Relaxed structures: P-3m1 SrMg2Sb2(0001) on P63/mmc MoSe2(0001)

7 cells of SrMg2Sb2(0001) on 13 of MoSe2(0001), with [41-50] along [7-5-20]; the film is strained by −4.3% and −4.3% in the plane and +2.8% along its normal. The learned potential PET-MAD placed the film on the substrate, for up to three pairs of terminations. DFT then relaxed up to 6 Å on each side of the interface, with the rest of the substrate held and the rest of the film rigid, and the same atoms of each slab alone.

The interface (42 Mg, 52 Mo, 42 Sb, 104 Se and 21 Sr atoms), relaxed in r2SCAN+rVV10:
261
Lattice="-3.31 11.466 0 -8.2749 -8.5995 0 0 0 61.44" pbc="T T F"
Se -8.27 -4.778 6.88
Se -4.96 -4.778 6.88
Se -9.925 -1.911 6.88
Se -6.615 -1.911 6.88
Se -3.305 -1.911 6.88
Se -8.27 0.955 6.88
Se -4.96 0.955 6.88
Se -1.65 0.955 6.88
Se -9.925 3.822 6.88
Se -6.615 3.822 6.88
Se -3.305 3.822 6.88
Se -4.96 6.688 6.88
Se -3.305 9.555 6.88
Mo -8.272 -6.689 8.534
Mo -6.617 -3.823 8.534
Mo -8.272 -0.956 8.534
Mo -4.962 -0.956 8.534
Mo -1.652 -0.956 8.534
Mo -9.927 1.91 8.534
Mo -6.617 1.91 8.534
Mo -3.307 1.91 8.534
Mo -8.272 4.777 8.534
Mo -4.962 4.777 8.534
Mo -1.652 4.777 8.534
Mo -6.617 7.643 8.534
Mo -3.307 7.643 8.534
Se -8.273 -4.779 10.183
Se -4.963 -4.779 10.183
Se -9.928 -1.913 10.183
Se -6.618 -1.912 10.183
Se -3.308 -1.913 10.183
Se -8.273 0.954 10.183
Se -4.963 0.954 10.183
Se -1.653 0.954 10.183
Se -9.928 3.82 10.183
Se -6.617 3.821 10.183
Se -3.308 3.821 10.183
Se -4.963 6.687 10.183
Se -3.308 9.553 10.183
Se -8.275 -6.689 13.468
Se -6.62 -3.822 13.468
Se -8.275 -0.955 13.468
Se -4.965 -0.956 13.468
Se -1.655 -0.955 13.468
Se -9.93 1.911 13.468
Se -6.62 1.911 13.468
Se -3.31 1.911 13.468
Se -8.275 4.777 13.468
Se -4.965 4.777 13.468
Se -1.655 4.777 13.468
Se -6.62 7.644 13.468
Se -3.31 7.644 13.468
Mo -8.275 -4.778 15.127
Mo -4.965 -4.777 15.127
Mo -9.93 -1.911 15.127
Mo -6.62 -1.911 15.127
Mo -3.31 -1.911 15.127
Mo -8.275 0.956 15.127
Mo -4.965 0.956 15.127
Mo -1.655 0.956 15.127
Mo -9.93 3.822 15.127
Mo -6.62 3.822 15.127
Mo -3.31 3.822 15.127
Mo -4.965 6.689 15.127
Mo -3.31 9.555 15.127
Se -8.275 -6.689 16.787
Se -6.62 -3.822 16.787
Se -8.275 -0.955 16.787
Se -4.965 -0.956 16.787
Se -1.655 -0.955 16.787
Se -9.93 1.911 16.787
Se -6.62 1.911 16.787
Se -3.31 1.911 16.787
Se -8.275 4.777 16.787
Se -4.965 4.777 16.787
Se -1.655 4.777 16.787
Se -6.62 7.644 16.787
Se -3.31 7.644 16.787
Se -8.275 -4.778 20.031
Se -4.965 -4.777 20.031
Se -9.93 -1.911 20.031
Se -6.62 -1.911 20.031
Se -3.31 -1.911 20.031
Se -8.275 0.956 20.031
Se -4.965 0.956 20.031
Se -1.655 0.956 20.031
Se -9.93 3.822 20.031
Se -6.62 3.822 20.031
Se -3.31 3.822 20.031
Se -4.965 6.689 20.031
Se -3.31 9.555 20.031
Mo -8.275 -6.689 21.69
Mo -6.62 -3.822 21.69
Mo -8.275 -0.955 21.69
Mo -4.965 -0.956 21.69
Mo -1.655 -0.955 21.69
Mo -9.93 1.911 21.69
Mo -6.62 1.911 21.69
Mo -3.31 1.911 21.69
Mo -8.275 4.777 21.69
Mo -4.965 4.777 21.69
Mo -1.655 4.777 21.69
Mo -6.62 7.644 21.69
Mo -3.31 7.644 21.69
Se -8.275 -4.778 23.349
Se -4.965 -4.777 23.349
Se -9.93 -1.911 23.349
Se -6.62 -1.911 23.349
Se -3.31 -1.911 23.349
Se -8.275 0.956 23.349
Se -4.965 0.956 23.349
Se -1.655 0.956 23.349
Se -9.93 3.822 23.349
Se -6.62 3.822 23.349
Se -3.31 3.822 23.349
Se -4.965 6.689 23.349
Se -3.31 9.555 23.349
Se -8.251 -0.947 26.513
Se -1.659 4.757 26.517
Se -3.325 7.663 26.522
Se -8.278 -6.708 26.587
Se -6.607 -3.833 26.553
Se -4.942 -0.948 26.602
Se -1.665 -0.943 26.61
Se -9.925 1.926 26.559
Se -6.595 1.919 26.583
Se -3.308 1.895 26.606
Se -8.271 4.778 26.588
Se -4.975 4.777 26.561
Se -6.629 7.66 26.588
Mo -9.926 -1.909 28.137
Mo -8.277 -4.77 28.197
Mo -4.968 -4.78 28.241
Mo -6.63 -1.919 28.202
Mo -8.271 0.95 28.196
Mo -9.92 3.821 28.244
Mo -6.617 3.829 28.244
Mo -3.308 3.841 28.211
Mo -4.955 6.693 28.206
Mo -3.29 9.55 28.216
Mo -3.306 -1.919 28.275
Mo -4.973 0.958 28.27
Mo -1.645 0.965 28.277
Se -8.299 -0.97 29.826
Se -1.649 4.815 29.831
Se -3.274 7.625 29.837
Se -8.249 -6.654 29.905
Se -6.642 -3.821 29.877
Se -4.998 -0.977 29.905
Se -1.619 -0.97 29.909
Se -9.906 1.893 29.884
Se -6.653 1.914 29.904
Se -3.314 1.95 29.907
Se -8.271 4.779 29.918
Se -4.953 4.8 29.885
Se -6.605 7.611 29.907
Mg -7.41 -5.637 32.649
Mg -8.1 2.172 32.645
Mg -6.232 6.277 32.644
Mg -10.011 -1.93 32.725
Mg -5.477 -1.5 32.676
Mg -3.616 2.541 32.678
Mg -4.359 10.373 32.683
Sb -5.286 -4.112 33.508
Sb -7.865 -0.417 33.51
Sb -10.474 3.251 33.52
Sb -5.983 3.678 33.505
Sb -1.492 4.062 33.521
Sb -4.112 7.772 33.524
Sb -3.384 -0.015 33.603
Sr -7.638 -3.02 35.617
Sr -3.158 -2.62 35.632
Sr -10.241 0.669 35.619
Sr -5.757 1.088 35.629
Sr -1.246 1.486 35.633
Sr -8.35 4.762 35.61
Sr -3.863 5.169 35.618
Sb -7.406 -5.612 37.715
Sb -10.007 -1.926 37.715
Sb -5.514 -1.517 37.715
Sb -8.115 2.169 37.715
Sb -3.623 2.578 37.715
Sb -6.224 6.264 37.715
Sb -4.332 10.359 37.715
Mg -5.278 -4.111 38.682
Mg -7.879 -0.425 38.682
Mg -3.387 -0.016 38.682
Mg -10.479 3.26 38.682
Mg -5.987 3.67 38.682
Mg -1.495 4.08 38.682
Mg -4.096 7.765 38.682
Mg -7.406 -5.612 40.639
Mg -10.007 -1.927 40.639
Mg -5.515 -1.517 40.639
Mg -8.115 2.168 40.639
Mg -3.623 2.578 40.639
Mg -6.224 6.263 40.639
Mg -4.333 10.359 40.639
Sb -5.278 -4.11 41.606
Sb -7.879 -0.425 41.606
Sb -3.387 -0.015 41.606
Sb -10.479 3.261 41.606
Sb -5.987 3.67 41.606
Sb -1.495 4.08 41.606
Sb -4.096 7.765 41.606
Sr -7.643 -3.018 43.681
Sr -3.15 -2.608 43.681
Sr -10.243 0.668 43.681
Sr -5.751 1.077 43.681
Sr -1.259 1.487 43.681
Sr -8.352 4.763 43.681
Sr -3.86 5.172 43.681
Sb -7.406 -5.612 45.758
Sb -10.007 -1.926 45.758
Sb -5.514 -1.517 45.758
Sb -8.115 2.169 45.758
Sb -3.623 2.578 45.758
Sb -6.224 6.264 45.758
Sb -4.332 10.359 45.758
Mg -5.278 -4.111 46.725
Mg -7.879 -0.425 46.725
Mg -3.387 -0.016 46.725
Mg -10.479 3.26 46.725
Mg -5.987 3.67 46.725
Mg -1.495 4.08 46.725
Mg -4.096 7.765 46.725
Mg -7.406 -5.612 48.682
Mg -10.007 -1.927 48.682
Mg -5.515 -1.517 48.682
Mg -8.115 2.168 48.682
Mg -3.623 2.578 48.682
Mg -6.224 6.263 48.682
Mg -4.333 10.359 48.682
Sb -5.278 -4.11 49.649
Sb -7.879 -0.425 49.649
Sb -3.387 -0.015 49.649
Sb -10.479 3.261 49.649
Sb -5.987 3.67 49.649
Sb -1.495 4.08 49.649
Sb -4.096 7.765 49.649
Sr -7.643 -3.015 51.714
Sr -3.151 -2.606 51.714
Sr -10.244 0.67 51.714
Sr -5.751 1.08 51.714
Sr -1.259 1.489 51.714
Sr -8.352 4.765 51.714
Sr -3.86 5.175 51.714
Sb -7.408 -5.613 53.867
Sb -10.008 -1.927 53.867
Sb -5.516 -1.518 53.867
Sb -8.117 2.168 53.867
Sb -3.625 2.577 53.867
Sb -6.225 6.263 53.867
Sb -4.334 10.358 53.867
Mg -5.282 -4.112 54.589
Mg -7.882 -0.426 54.589
Mg -3.39 -0.017 54.589
Mg -10.483 3.26 54.589
Mg -5.991 3.669 54.589
Mg -1.499 4.079 54.589
Mg -4.1 7.764 54.589

The strained slab of P-3m1 SrMg2Sb2(0001) alone (42 Mg, 42 Sb and 21 Sr atoms), relaxed in r2SCAN+rVV10:
105
Lattice="-3.31 11.466 0 -8.2749 -8.5995 0 0 0 35.84" pbc="T T F"
Mg -7.405 -5.614 7.012
Mg -10.005 -1.927 7.012
Mg -5.514 -1.518 7.013
Mg -8.115 2.167 7.014
Mg -3.623 2.576 7.012
Mg -6.223 6.262 7.012
Mg -4.331 10.358 7.013
Sb -5.277 -4.113 7.737
Sb -7.877 -0.427 7.739
Sb -3.385 -0.018 7.738
Sb -10.478 3.258 7.741
Sb -5.986 3.667 7.738
Sb -1.494 4.078 7.735
Sb -4.094 7.763 7.736
Sr -7.639 -3.023 9.89
Sr -3.146 -2.614 9.888
Sr -10.24 0.663 9.89
Sr -5.747 1.072 9.89
Sr -1.255 1.483 9.888
Sr -8.347 4.759 9.89
Sr -3.856 5.167 9.888
Sb -7.402 -5.617 11.954
Sb -10.003 -1.931 11.954
Sb -5.511 -1.522 11.954
Sb -8.112 2.164 11.954
Sb -3.62 2.573 11.954
Sb -6.22 6.259 11.954
Sb -4.329 10.354 11.954
Mg -5.274 -4.116 12.921
Mg -7.875 -0.43 12.921
Mg -3.383 -0.021 12.921
Mg -10.476 3.255 12.921
Mg -5.984 3.665 12.921
Mg -1.492 4.074 12.921
Mg -4.092 7.76 12.921
Mg -7.403 -5.617 14.878
Mg -10.003 -1.932 14.878
Mg -5.511 -1.522 14.878
Mg -8.112 2.163 14.878
Mg -3.62 2.573 14.878
Mg -6.221 6.258 14.878
Mg -4.329 10.354 14.878
Sb -5.274 -4.115 15.845
Sb -7.875 -0.43 15.845
Sb -3.383 -0.02 15.845
Sb -10.476 3.256 15.845
Sb -5.984 3.665 15.845
Sb -1.492 4.075 15.845
Sb -4.092 7.76 15.845
Sr -7.639 -3.023 17.92
Sr -3.147 -2.613 17.92
Sr -10.24 0.663 17.92
Sr -5.748 1.072 17.92
Sr -1.256 1.482 17.92
Sr -8.348 4.758 17.92
Sr -3.856 5.167 17.92
Sb -7.402 -5.617 19.997
Sb -10.003 -1.931 19.997
Sb -5.511 -1.522 19.997
Sb -8.112 2.164 19.997
Sb -3.62 2.573 19.997
Sb -6.22 6.259 19.997
Sb -4.329 10.354 19.997
Mg -5.274 -4.116 20.964
Mg -7.875 -0.43 20.964
Mg -3.383 -0.021 20.964
Mg -10.476 3.255 20.964
Mg -5.984 3.665 20.964
Mg -1.492 4.074 20.964
Mg -4.092 7.76 20.964
Mg -7.403 -5.617 22.921
Mg -10.003 -1.932 22.921
Mg -5.511 -1.522 22.921
Mg -8.112 2.163 22.921
Mg -3.62 2.573 22.921
Mg -6.221 6.258 22.921
Mg -4.329 10.354 22.921
Sb -5.274 -4.115 23.888
Sb -7.875 -0.43 23.888
Sb -3.383 -0.02 23.888
Sb -10.476 3.256 23.888
Sb -5.984 3.665 23.888
Sb -1.492 4.075 23.888
Sb -4.092 7.76 23.888
Sr -7.639 -3.021 25.953
Sr -3.147 -2.611 25.953
Sr -10.24 0.665 25.953
Sr -5.748 1.074 25.953
Sr -1.256 1.484 25.953
Sr -8.349 4.76 25.953
Sr -3.857 5.17 25.953
Sb -7.404 -5.618 28.105
Sb -10.005 -1.932 28.105
Sb -5.513 -1.523 28.105
Sb -8.113 2.163 28.105
Sb -3.621 2.572 28.105
Sb -6.222 6.258 28.105
Sb -4.33 10.353 28.105
Mg -5.278 -4.116 28.828
Mg -7.879 -0.431 28.828
Mg -3.387 -0.022 28.828
Mg -10.48 3.255 28.828
Mg -5.988 3.664 28.828
Mg -1.495 4.073 28.828
Mg -4.096 7.759 28.828
